Relaxed crystal structures

PbThV2O8 (I-4m2), relaxed in r2SCAN:
{"group": "I-4m2", "cell": {"a": 7.44, "c": 6.519}, "sites": [["Pb", "2a", 0, 0, 0], ["Th", "2c", 0, 0.5, 0.25], ["V", "2b", 0, 0, 0.5], ["V", "2d", 0, 0.5, 0.75], ["O", "8i", 0.185, 0, 0.6576], ["O", "8i", 0.329, 0, 0.0745]]}

PbV2O6 (R3m), relaxed in r2SCAN:
{"group": "R3m", "cell": {"a": 5.398, "c": 13.549}, "sites": [["Pb", "3a", 0, 0, 0.026], ["V", "3a", 0, 0, 0.2808], ["V", "3a", 0, 0, 0.78], ["O", "9b", 0.4968, 0.5032, 0.002], ["O", "9b", 0.4973, 0.5027, 0.5011]]}

PbVO4 (I41/amd), relaxed in r2SCAN:
{"group": "I4_1/amd", "origin": 2, "cell": {"a": 7.203, "c": 6.465}, "sites": [["Pb", "4a", 0, 0.75, 0.125], ["V", "4b", 0, 0.25, 0.375], ["O", "16h", 0, 0.0661, 0.2061]]}

PbVO4 (P-3), relaxed in r2SCAN:
{"group": "P-3", "cell": {"a": 5.636, "c": 7.007}, "sites": [["Pb", "1a", 0, 0, 0], ["Pb", "1b", 0, 0, 0.5], ["V", "2d", "1/3", "2/3", 0.2728], ["O", "2d", "1/3", "2/3", 0.5045], ["O", "6g", 0.1974, 0.3275, 0.201]]}

PbV2O6 (C2/m), relaxed in r2SCAN:
{"group": "C2/m", "cell": {"a": 10.398, "b": 3.679, "c": 7.358, "beta": 102.58}, "sites": [["Pb", "2a", 0, 0, 0], ["V", "4i", 0.2333, 0, 0.6618], ["O", "4i", 0.0885, 0, 0.7104], ["O", "4i", 0.3481, 0, 0.8632], ["O", "4i", 0.2452, 0, 0.3988]]}

PbV2O6 (P-3), relaxed in r2SCAN:
{"group": "P-3", "cell": {"a": 5.009, "c": 5.326}, "sites": [["Pb", "1a", 0, 0, 0], ["V", "2d", "1/3", "2/3", 0.4429], ["O", "6g", 0.3855, 0.386, 0.2999]]}

PbV2O6 (R3), relaxed in r2SCAN:
{"group": "R3", "cell": {"a": 5.015, "c": 16.933}, "sites": [["Pb", "3a", 0, 0, 0.1562], ["V", "3a", 0, 0, 0.3582], ["V", "3a", 0, 0, 0.6536], ["O", "9b", 0.3931, 0.3921, 0.0709], ["O", "9b", 0.6101, 0.6119, 0.9435]]}

PbV2O6 (P-31m), relaxed in r2SCAN:
{"group": "P-31m", "cell": {"a": 4.978, "c": 5.301}, "sites": [["Pb", "1a", 0, 0, 0], ["V", "2d", "1/3", "2/3", 0.5], ["O", "6k", 0.3935, 0, 0.2994]]}
